Relaxed structures from a DFT study of Si on Al's site at the I1 stacking fault on (0001) in AlN (P63mc)

They can include metastable forms and reference structures, such as a clean host or a free molecule. Learned potentials proposed many of the starting structures, and made any amorphous part.

A guest at one site (Al131N132Si, charge +1), relaxed in r2SCAN:
264
Lattice="9.3213 -5.3817 0 0 10.7633 0 -1.5536 0.8969 27.4203" pbc="T T T"
N 4.662 -2.691 1.891
N 7.768 -2.69 1.89
N 0 0 1.891
N 3.108 0 1.891
N 6.215 0 1.891
N 1.554 2.691 1.891
N 4.662 2.691 1.89
N 7.768 2.691 1.891
N 0.001 5.382 1.891
N 3.108 5.382 1.891
N 6.215 5.382 1.891
N 1.554 8.072 1.89
Al 7.768 -4.484 2.476
Al 3.108 -1.794 2.476
Al 6.215 -1.794 2.477
Al 1.554 0.897 2.476
Al 4.662 0.898 2.476
Al 7.768 0.897 2.477
Al 0 3.588 2.476
Al 3.108 3.588 2.476
Al 6.215 3.588 2.477
Al 1.554 6.279 2.477
Al 4.661 6.279 2.477
Al 0 8.969 2.476
N 7.768 -4.484 4.38
N 3.108 -1.794 4.38
N 6.215 -1.793 4.382
N 1.554 0.897 4.382
N 4.662 0.898 4.38
N 7.768 0.897 4.382
N 0 3.588 4.38
N 3.108 3.588 4.38
N 6.215 3.588 4.382
N 1.554 6.279 4.382
N 4.661 6.279 4.382
N 0.001 8.969 4.38
Al 4.661 -2.691 4.964
Al 7.768 -2.691 4.964
Al 3.109 -0.001 4.96
Al 6.215 0.001 4.964
Al 1.554 2.693 4.96
Al 4.661 2.691 4.964
Al 7.769 2.691 4.964
Al 0 5.382 4.964
Al 3.108 5.382 4.964
Al 6.215 5.382 4.964
Al 1.554 8.073 4.964
Al -0.001 10.763 4.96
N 4.66 -2.69 6.871
N 7.769 -2.691 6.872
N 3.109 -0.001 6.866
N 6.214 0.001 6.871
N 1.554 2.693 6.866
N 4.66 2.691 6.872
N 7.77 2.691 6.871
N 0 5.381 6.871
N 3.108 5.381 6.871
N 6.215 5.383 6.871
N 1.554 8.074 6.872
N -0.001 10.763 6.866
Al 7.769 -4.485 7.449
Al 3.108 -1.793 7.449
Al 6.214 -1.793 7.448
Al 1.554 0.897 7.428
Al 4.661 0.897 7.449
Al 0.001 3.588 7.449
Al 3.107 3.588 7.449
Al 6.215 3.588 7.448
Al 1.554 6.279 7.448
Al 0 8.971 7.449
Al 7.768 0.897 7.451
Al 4.661 6.279 7.451
N 1.554 0.898 9.333
N 7.776 -4.487 9.364
N 3.106 -1.785 9.364
N 6.215 -1.794 9.354
N 4.653 0.895 9.364
N 7.768 0.897 9.358
N 0.007 3.583 9.364
N 3.101 3.583 9.364
N 6.214 3.588 9.354
N 1.554 6.28 9.354
N 4.661 6.279 9.358
N 0.002 8.978 9.364
Al 4.661 -2.688 9.935
Al 7.766 -2.689 9.936
Al 0.014 0.008 9.915
Al 3.094 0.008 9.915
Al 6.213 0 9.935
Al 1.554 2.676 9.915
Al 4.664 2.693 9.936
Al 7.768 2.693 9.935
Al 0.002 5.381 9.935
Al 3.106 5.381 9.935
Al 6.216 5.381 9.935
Al 1.554 8.07 9.936
N 4.649 -2.677 11.838
N 7.766 -2.689 11.838
N 6.197 0.004 11.838
N 4.664 2.693 11.838
N 7.78 2.705 11.838
N 0.006 5.365 11.838
N 3.102 5.365 11.838
N 6.233 5.386 11.838
N 1.554 8.07 11.838
N 0.097 0.056 11.868
N 3.012 0.056 11.868
N 1.554 2.581 11.868
Al 7.768 -4.468 12.438
Al 6.209 -1.79 12.433
Si 1.554 0.898 12.437
Al 4.662 0.914 12.438
Al 7.768 0.898 12.427
Al -0.014 3.581 12.438
Al 3.122 3.581 12.438
Al 6.22 3.592 12.433
Al 1.554 6.273 12.433
Al 4.661 6.279 12.427
Al 0.014 8.961 12.438
Al 3.094 8.961 12.438
N 1.554 0.897 14.225
N 7.772 -4.487 14.334
N 3.108 -1.789 14.334
N 6.217 -1.795 14.337
N 4.658 0.895 14.334
N 7.768 0.897 14.333
N 0.005 3.587 14.334
N 3.103 3.587 14.334
N 6.213 3.587 14.337
N 1.554 6.281 14.337
N 4.661 6.279 14.333
N 0 8.974 14.334
Al -0.013 1.802 14.939
Al 3.121 1.802 14.939
Al 1.554 9.851 14.939
Al 6.212 -3.588 14.95
Al 4.666 -0.899 14.952
Al 7.767 -0.894 14.95
Al 6.217 1.794 14.95
Al 1.554 4.491 14.952
Al 4.662 4.487 14.95
Al 7.763 4.482 14.952
Al -0.001 7.174 14.95
Al 3.109 7.174 14.95
N 6.217 -3.589 16.84
N 1.554 -0.885 16.822
N 4.662 -0.897 16.84
N 7.771 -0.898 16.84
N 0.011 1.788 16.822
N 3.097 1.788 16.822
N 6.212 1.793 16.84
N 1.554 4.486 16.84
N 4.659 4.484 16.84
N 7.767 4.485 16.84
N 0 7.179 16.84
N 3.108 7.179 16.84
Al 7.77 -4.486 17.44
Al 3.108 -1.791 17.44
Al 6.216 -1.794 17.444
Al 4.659 0.896 17.44
Al 7.768 0.897 17.444
Al 0.003 3.587 17.44
Al 3.105 3.587 17.44
Al 6.213 3.587 17.444
Al 1.554 6.281 17.444
Al 4.661 6.279 17.444
Al 0 8.972 17.44
Al 1.554 0.897 17.452
N 7.771 -4.483 19.332
N 3.105 -1.792 19.332
N 6.214 -1.793 19.335
N 1.554 0.897 19.337
N 4.658 0.899 19.332
N 7.768 0.897 19.335
N 0.001 3.585 19.332
N 3.107 3.585 19.332
N 6.215 3.588 19.335
N 1.554 6.278 19.335
N 4.661 6.279 19.335
N 0.003 8.972 19.332
Al 6.215 -3.587 19.936
Al 1.554 -0.897 19.94
Al 4.66 -0.896 19.935
Al 7.769 -0.897 19.936
Al 0 1.795 19.94
Al 3.108 1.795 19.94
Al 6.214 1.794 19.936
Al 1.554 4.484 19.935
Al 4.661 4.485 19.936
Al 7.769 4.486 19.935
Al 0.001 7.176 19.936
Al 3.107 7.176 19.936
N 6.215 -3.588 21.83
N 1.554 -0.896 21.832
N 4.661 -0.896 21.829
N 7.769 -0.897 21.83
N 0.001 1.794 21.832
N 3.107 1.794 21.832
N 6.214 1.794 21.83
N 1.554 4.485 21.829
N 4.66 4.485 21.83
N 7.769 4.485 21.829
N 0 7.177 21.83
N 3.108 7.177 21.83
Al 7.768 -4.485 22.43
Al 3.108 -1.794 22.43
Al 6.215 -1.794 22.428
Al 1.554 0.897 22.432
Al 4.661 0.897 22.43
Al 7.768 0.897 22.428
Al 0.001 3.589 22.43
Al 3.107 3.589 22.43
Al 6.215 3.588 22.428
Al 1.554 6.279 22.428
Al 4.661 6.279 22.428
Al 0 8.97 22.43
N 7.768 -4.485 24.326
N 3.108 -1.794 24.326
N 6.215 -1.794 24.325
N 1.554 0.897 24.327
N 4.661 0.897 24.326
N 7.768 0.897 24.325
N 0.001 3.588 24.326
N 3.108 3.588 24.326
N 6.215 3.588 24.325
N 1.554 6.279 24.325
N 4.661 6.279 24.325
N 0 8.97 24.326
Al 6.214 -3.587 24.92
Al 1.554 -0.897 24.921
Al 4.661 -0.897 24.92
Al 7.768 -0.896 24.92
Al 0 1.794 24.921
Al 3.108 1.794 24.921
Al 6.215 1.794 24.92
Al 1.554 4.485 24.92
Al 4.661 4.485 24.92
Al 7.768 4.485 24.92
Al 0 7.176 24.92
Al 3.108 7.176 24.92
N 6.215 -3.587 26.819
N 1.554 -0.897 26.819
N 4.661 -0.897 26.819
N 7.768 -0.897 26.819
N 0 1.794 26.819
N 3.108 1.794 26.819
N 6.215 1.794 26.819
N 1.554 4.485 26.819
N 4.661 4.485 26.819
N 7.768 4.485 26.819
N 0.001 7.176 26.819
N 3.108 7.176 26.819
Al 3.108 -1.794 27.409
Al 6.215 -1.794 27.409
Al -1.553 0.897 27.409
Al 1.554 0.897 27.41
Al 4.661 0.897 27.409
Al 0 3.588 27.409
Al 3.108 3.588 27.409
Al 6.215 3.588 27.409
Al -1.553 6.279 27.409
Al 1.554 6.279 27.409
Al 4.661 6.279 27.409
Al 0 8.969 27.409

A guest at one site (Al131N132Si, charge +1), relaxed in r2SCAN:
264
Lattice="9.3213 -5.3817 0 0 10.7633 0 -1.5536 0.8969 27.4203" pbc="T T T"
N 4.661 -2.691 1.889
N 7.768 -2.691 1.889
N 0.001 0 1.889
N 3.108 0 1.889
N 6.215 0 1.889
N 1.554 2.691 1.889
N 4.661 2.691 1.889
N 7.768 2.69 1.889
N 0.001 5.381 1.889
N 3.108 5.381 1.889
N 6.215 5.381 1.889
N 1.554 8.072 1.889
Al 7.768 -4.485 2.479
Al 3.108 -1.794 2.479
Al 6.215 -1.794 2.479
Al 1.554 0.897 2.479
Al 4.661 0.897 2.479
Al 7.768 0.897 2.479
Al 0.001 3.588 2.479
Al 3.108 3.588 2.479
Al 6.215 3.587 2.479
Al 1.554 6.278 2.479
Al 4.661 6.278 2.479
Al 0.001 8.969 2.479
N 7.768 -4.485 4.381
N 3.108 -1.794 4.38
N 6.215 -1.794 4.381
N 1.554 0.897 4.381
N 4.661 0.897 4.38
N 7.768 0.897 4.38
N 0.001 3.587 4.381
N 3.108 3.588 4.381
N 6.215 3.587 4.38
N 1.554 6.278 4.38
N 4.661 6.278 4.38
N 0.001 8.969 4.381
Al 4.661 -2.691 4.967
Al 7.768 -2.691 4.966
Al 0.001 0 4.966
Al 3.108 0 4.966
Al 6.215 0 4.967
Al 1.554 2.691 4.966
Al 4.662 2.691 4.967
Al 7.768 2.69 4.967
Al 0.001 5.381 4.966
Al 3.108 5.382 4.967
Al 6.215 5.381 4.966
Al 1.554 8.072 4.967
N 4.661 -2.691 6.871
N 7.768 -2.691 6.871
N 0.001 -0.001 6.871
N 3.108 0 6.87
N 6.215 0 6.871
N 1.555 2.691 6.871
N 4.662 2.691 6.871
N 7.768 2.69 6.871
N 0.001 5.381 6.87
N 3.108 5.382 6.871
N 6.215 5.382 6.87
N 1.555 8.072 6.871
Al 7.768 -4.485 7.451
Al 3.107 -1.793 7.453
Al 6.214 -1.794 7.451
Al 1.555 0.896 7.451
Al 4.661 0.897 7.453
Al 7.769 0.896 7.453
Al 0.001 3.588 7.451
Al 3.109 3.588 7.451
Al 6.215 3.588 7.453
Al 1.554 6.278 7.453
Al 4.662 6.278 7.453
Al 0.001 8.968 7.451
N 7.769 -4.485 9.359
N 3.106 -1.792 9.36
N 6.214 -1.793 9.357
N 1.554 0.897 9.359
N 4.659 0.897 9.36
N 7.77 0.894 9.36
N 0.001 3.587 9.359
N 3.109 3.588 9.357
N 6.217 3.59 9.36
N 1.553 6.276 9.36
N 4.664 6.279 9.36
N 0.001 8.968 9.357
Al 4.66 -2.69 9.937
Al 7.766 -2.69 9.931
Al 3.106 0.001 9.941
Al 6.213 0.001 9.937
Al 1.557 2.692 9.931
Al 4.663 2.692 9.937
Al 7.769 2.688 9.937
Al 0.001 5.379 9.941
Al 3.11 5.382 9.937
Al 6.217 5.383 9.941
Al 1.554 8.07 9.937
Al 0.001 10.76 9.931
N 4.657 -2.687 11.843
N 7.766 -2.689 11.843
N 6.209 0.001 11.843
N 1.557 2.692 11.843
N 4.666 2.695 11.843
N 7.77 2.685 11.843
N 3.114 5.383 11.843
N 1.553 8.066 11.843
N 0.001 10.76 11.843
N 3.095 0.007 11.858
N 0.001 5.366 11.858
N 6.228 5.389 11.858
Al 7.782 -4.477 12.407
Al 6.207 -1.79 12.421
Al 1.541 0.904 12.407
Al 4.658 0.902 12.425
Al 7.765 0.891 12.425
Al 0.001 3.572 12.407
Al 3.116 3.592 12.421
Al 6.221 3.587 12.425
Al 1.558 6.273 12.425
Al 4.665 6.284 12.425
Al 0.001 8.96 12.421
Al 3.102 8.969 12.425
N 3.093 -1.782 14.341
N 6.211 -1.792 14.337
N 4.643 0.902 14.342
N 7.772 0.878 14.342
N 3.111 3.589 14.337
N 6.229 3.6 14.342
N 1.55 6.259 14.342
N 4.679 6.284 14.342
N 0.001 8.964 14.337
N 7.862 -4.431 14.376
N 1.46 0.951 14.376
N 0.001 3.478 14.376
Al 4.653 -0.893 14.947
Si 0.001 1.793 14.949
Al 6.215 1.793 14.945
Al 4.669 4.489 14.947
Al 0.001 7.166 14.947
Al 3.108 7.175 14.945
Al 6.214 -3.569 14.955
Al 7.751 -0.906 14.955
Al 3.109 1.813 14.955
Al 1.572 4.475 14.955
Al 7.785 4.473 14.955
Al 1.538 9.855 14.955
N 0 1.793 16.73
N 6.218 -3.587 16.839
N 1.551 -0.896 16.839
N 4.66 -0.897 16.839
N 7.768 -0.902 16.839
N 3.104 1.795 16.839
N 6.215 1.793 16.838
N 1.554 4.48 16.839
N 4.662 4.484 16.839
N 7.772 4.486 16.839
N 0 7.174 16.839
N 3.108 7.175 16.838
Al 6.21 -1.792 17.446
Al 1.567 0.889 17.432
Al 4.663 0.896 17.441
Al 7.767 0.898 17.441
Al 0 3.602 17.432
Al 3.112 3.59 17.446
Al 6.213 3.585 17.441
Al 1.555 6.28 17.441
Al 4.659 6.277 17.441
Al 7.755 6.27 17.432
Al 0 8.963 17.446
Al 3.109 8.967 17.441
N 7.778 -4.479 19.315
N 3.106 -1.793 19.331
N 6.214 -1.794 19.332
N 1.544 0.902 19.315
N 4.659 0.897 19.331
N 7.768 0.894 19.331
N 0 3.575 19.315
N 3.108 3.588 19.332
N 6.217 3.589 19.331
N 1.554 6.275 19.331
N 4.663 6.279 19.331
N 0 8.968 19.332
Al 6.216 -3.587 19.932
Al 1.552 -0.897 19.932
Al 4.66 -0.897 19.936
Al 7.768 -0.899 19.933
Al 0 1.793 19.945
Al 3.106 1.794 19.933
Al 6.215 1.793 19.935
Al 1.554 4.482 19.933
Al 4.663 4.485 19.936
Al 7.77 4.485 19.932
Al 0 7.173 19.936
Al 3.108 7.175 19.935
N 6.217 -3.59 21.823
N 1.554 -0.894 21.823
N 4.662 -0.898 21.826
N 7.771 -0.899 21.823
N 0 1.793 21.829
N 3.105 1.792 21.823
N 6.215 1.793 21.826
N 1.551 4.483 21.823
N 4.661 4.484 21.827
N 7.768 4.487 21.823
N 0 7.175 21.827
N 3.108 7.175 21.826
Al 7.768 -4.486 22.432
Al 3.107 -1.794 22.427
Al 6.216 -1.795 22.427
Al 1.555 0.896 22.432
Al 4.661 0.896 22.427
Al 7.768 0.896 22.427
Al 0 3.588 22.432
Al 3.107 3.587 22.427
Al 6.215 3.588 22.427
Al 1.554 6.278 22.427
Al 4.662 6.278 22.427
Al 0 8.97 22.427
N 7.768 -4.485 24.323
N 3.107 -1.794 24.321
N 6.215 -1.795 24.32
N 1.554 0.897 24.323
N 4.661 0.897 24.321
N 7.768 0.896 24.321
N 0 3.587 24.323
N 3.107 3.587 24.32
N 6.215 3.588 24.321
N 1.554 6.277 24.321
N 4.662 6.279 24.321
N 0 8.969 24.32
Al 6.214 -3.588 24.921
Al 1.554 -0.898 24.921
Al 4.661 -0.897 24.919
Al 7.768 -0.897 24.921
Al 0 1.793 24.922
Al 3.108 1.794 24.921
Al 6.215 1.793 24.919
Al 1.554 4.484 24.921
Al 4.661 4.484 24.919
Al 7.768 4.484 24.921
Al 0.001 7.175 24.919
Al 3.108 7.175 24.919
N 6.215 -3.588 26.816
N 1.554 -0.897 26.816
N 4.661 -0.897 26.815
N 7.768 -0.897 26.816
N 0.001 1.794 26.817
N 3.108 1.794 26.816
N 6.215 1.794 26.815
N 1.554 4.484 26.816
N 4.661 4.484 26.815
N 7.768 4.484 26.816
N 0.001 7.175 26.815
N 3.108 7.175 26.815
Al 3.108 -1.794 27.41
Al 6.215 -1.794 27.411
Al -1.553 0.896 27.411
Al 1.554 0.896 27.411
Al 4.661 0.896 27.41
Al 0.001 3.588 27.411
Al 3.108 3.588 27.411
Al 6.215 3.587 27.41
Al -1.553 6.278 27.41
Al 1.554 6.278 27.41
Al 4.661 6.278 27.41
Al 0.001 8.969 27.411

A guest at one site (Al131N132Si, charge +1), relaxed in r2SCAN:
264
Lattice="9.3213 -5.3817 0 0 10.7633 0 -1.5536 0.8969 27.4203" pbc="T T T"
N 4.661 -2.691 1.891
N 7.767 -2.691 1.89
N -0.001 0 1.89
N 3.108 0 1.89
N 6.214 0 1.892
N 1.554 2.691 1.892
N 4.661 2.69 1.89
N 7.768 2.691 1.891
N 0 5.382 1.89
N 3.107 5.382 1.89
N 6.214 5.381 1.892
N 1.554 8.072 1.892
Al 7.768 -4.485 2.474
Al 3.108 -1.794 2.474
Al 6.214 -1.795 2.474
Al 1.554 0.895 2.47
Al 4.661 0.897 2.474
Al 7.768 0.897 2.474
Al -0.002 3.589 2.47
Al 3.109 3.589 2.47
Al 6.214 3.587 2.474
Al 1.554 6.278 2.474
Al 4.66 6.279 2.474
Al 0 8.969 2.474
N 7.769 -4.484 4.382
N 3.108 -1.793 4.381
N 6.215 -1.795 4.381
N 1.554 0.895 4.376
N 4.66 0.897 4.382
N 7.769 0.897 4.381
N -0.002 3.589 4.376
N 3.109 3.589 4.376
N 6.214 3.587 4.381
N 1.554 6.277 4.382
N 4.659 6.278 4.381
N -0.001 8.97 4.381
Al 1.554 2.691 4.939
Al 4.661 -2.691 4.96
Al 7.768 -2.69 4.959
Al 0.001 0 4.959
Al 3.106 0 4.959
Al 6.215 0 4.958
Al 4.66 2.691 4.959
Al 7.768 2.691 4.96
Al 0 5.381 4.959
Al 3.107 5.381 4.959
Al 6.214 5.381 4.958
Al 1.554 8.073 4.958
N 1.554 2.691 6.844
N 4.661 -2.691 6.869
N 7.776 -2.688 6.874
N 0.006 0.006 6.874
N 3.101 0.006 6.874
N 6.214 0 6.864
N 4.653 2.693 6.874
N 7.768 2.691 6.869
N 0.002 5.373 6.874
N 3.105 5.373 6.874
N 6.215 5.382 6.864
N 1.554 8.072 6.864
Al 3.106 -1.793 7.445
Al 6.216 -1.793 7.445
Al 1.554 0.912 7.426
Al 4.664 0.895 7.445
Al 7.768 0.895 7.445
Al 0.013 3.58 7.426
Al 3.094 3.58 7.426
Al 6.213 3.589 7.445
Al 1.554 6.282 7.445
Al 4.661 6.277 7.445
Al 7.765 6.277 7.445
Al 0.002 8.97 7.445
N 3.102 -1.776 9.348
N 6.233 -1.798 9.348
N 4.665 0.895 9.347
N 7.781 0.883 9.348
N 6.196 3.583 9.348
N 1.554 6.283 9.347
N 4.648 6.265 9.348
N 7.764 6.276 9.347
N 0.006 8.987 9.348
N 1.554 1.008 9.379
N 0.096 3.532 9.379
N 3.011 3.532 9.379
Al 4.661 -2.691 9.937
Al 7.767 -2.71 9.948
Al 3.124 0.008 9.948
Al 6.221 -0.004 9.943
Si 1.554 2.691 9.95
Al 4.662 2.672 9.948
Al 7.768 2.691 9.937
Al 0.016 5.392 9.948
Al 3.092 5.392 9.948
Al 6.208 5.378 9.943
Al 1.554 8.08 9.943
Al -0.017 10.772 9.948
N 1.554 2.691 11.73
N 4.661 -2.691 11.831
N 7.772 -2.693 11.833
N 0 0.004 11.833
N 3.107 0.004 11.833
N 6.216 -0.001 11.836
N 4.657 2.689 11.833
N 7.768 2.691 11.831
N 0.004 5.379 11.833
N 3.104 5.379 11.833
N 6.213 5.381 11.836
N 1.554 8.074 11.836
Al 3.109 -1.796 12.436
Al 6.212 -1.794 12.436
Al 1.554 0.88 12.428
Al 4.665 0.894 12.442
Al 7.767 0.899 12.436
Al -0.015 3.596 12.428
Al 3.122 3.596 12.428
Al 6.217 3.587 12.436
Al 1.554 6.284 12.442
Al 4.662 6.281 12.436
Al 7.763 6.276 12.442
Al -0.001 8.968 12.436
N 3.108 -1.791 14.338
N 6.217 -1.796 14.338
N 1.554 0.907 14.32
N 4.662 0.896 14.34
N 7.771 0.896 14.338
N 0.009 3.582 14.32
N 3.098 3.582 14.32
N 6.212 3.586 14.338
N 1.554 6.28 14.34
N 4.658 6.278 14.338
N 7.767 6.278 14.34
N -0.001 8.972 14.338
Al 1.554 -0.894 14.949
Al 7.77 -0.898 14.949
Al 4.658 4.483 14.949
Al 4.663 -0.898 14.955
Al -0.002 1.793 14.951
Al 3.109 1.793 14.951
Al 6.216 1.792 14.955
Al 1.554 4.487 14.951
Al 7.766 4.484 14.955
Al 0 7.178 14.955
Al 3.107 7.178 14.955
Al 6.212 7.174 14.955
N 1.554 -0.893 16.84
N 4.662 -0.897 16.845
N 7.771 -0.899 16.84
N 0.001 1.794 16.841
N 3.106 1.794 16.841
N 6.215 1.793 16.845
N 1.554 4.484 16.841
N 4.657 4.483 16.84
N 7.767 4.485 16.845
N 0.001 7.177 16.845
N 3.107 7.177 16.845
N 6.214 7.174 16.845
Al 7.768 -4.485 17.445
Al 3.107 -1.793 17.445
Al 6.216 -1.795 17.445
Al 1.554 0.898 17.447
Al 4.661 0.897 17.445
Al 7.769 0.896 17.445
Al 0.001 3.587 17.447
Al 3.106 3.587 17.447
Al 6.213 3.587 17.445
Al 1.554 6.279 17.445
Al 4.66 6.278 17.445
Al 0 8.971 17.445
N 7.768 -4.484 19.339
N 3.107 -1.794 19.339
N 6.215 -1.794 19.339
N 1.554 0.897 19.339
N 4.66 0.897 19.339
N 7.768 0.896 19.339
N 0 3.587 19.34
N 3.107 3.587 19.339
N 6.214 3.588 19.339
N 1.554 6.278 19.339
N 4.661 6.278 19.339
N 0.001 8.97 19.339
Al 6.214 -3.588 19.938
Al 1.554 -0.897 19.939
Al 4.661 -0.897 19.937
Al 7.768 -0.897 19.939
Al 0 1.794 19.939
Al 3.107 1.794 19.939
Al 6.214 1.794 19.937
Al 1.554 4.485 19.939
Al 4.66 4.484 19.939
Al 7.768 4.485 19.937
Al 0 7.175 19.938
Al 3.107 7.175 19.937
N 6.214 -3.588 21.834
N 1.554 -0.897 21.835
N 4.661 -0.897 21.834
N 7.768 -0.897 21.835
N 0 1.794 21.835
N 3.107 1.794 21.835
N 6.214 1.794 21.834
N 1.553 4.485 21.835
N 4.66 4.484 21.835
N 7.768 4.485 21.834
N 0 7.175 21.834
N 3.107 7.176 21.834
Al 7.768 -4.485 22.429
Al 3.107 -1.794 22.429
Al 6.214 -1.794 22.429
Al 1.554 0.897 22.43
Al 4.661 0.897 22.429
Al 7.768 0.897 22.429
Al 0 3.588 22.43
Al 3.107 3.588 22.43
Al 6.214 3.588 22.429
Al 1.554 6.279 22.429
Al 4.661 6.279 22.429
Al 0 8.969 22.429
N 7.768 -4.485 24.328
N 3.107 -1.794 24.328
N 6.214 -1.794 24.328
N 1.553 0.897 24.329
N 4.661 0.897 24.328
N 7.768 0.897 24.328
N 0 3.588 24.329
N 3.107 3.588 24.329
N 6.214 3.588 24.328
N 1.554 6.279 24.328
N 4.661 6.278 24.328
N 0 8.969 24.328
Al 6.214 -3.588 24.919
Al 1.553 -0.897 24.919
Al 4.66 -0.897 24.919
Al 7.768 -0.897 24.919
Al 0 1.794 24.919
Al 3.107 1.794 24.919
Al 6.214 1.794 24.919
Al 1.554 4.485 24.919
Al 4.661 4.485 24.919
Al 7.768 4.484 24.919
Al 0 7.176 24.919
Al 3.107 7.175 24.919
N 6.214 -3.588 26.82
N 1.553 -0.897 26.821
N 4.66 -0.897 26.821
N 7.768 -0.897 26.821
N 0 1.794 26.821
N 3.107 1.794 26.82
N 6.214 1.794 26.821
N 1.554 4.485 26.821
N 4.661 4.485 26.821
N 7.768 4.484 26.821
N 0 7.176 26.82
N 3.107 7.175 26.821
Al 7.767 -4.485 27.406
Al 3.107 -1.794 27.407
Al 6.214 -1.794 27.406
Al 1.554 0.896 27.406
Al 4.661 0.897 27.407
Al 0 3.588 27.406
Al 3.108 3.587 27.406
Al 6.214 3.588 27.407
Al -1.554 6.279 27.406
Al 1.554 6.279 27.406
Al 4.661 6.278 27.407
Al 0 8.969 27.407
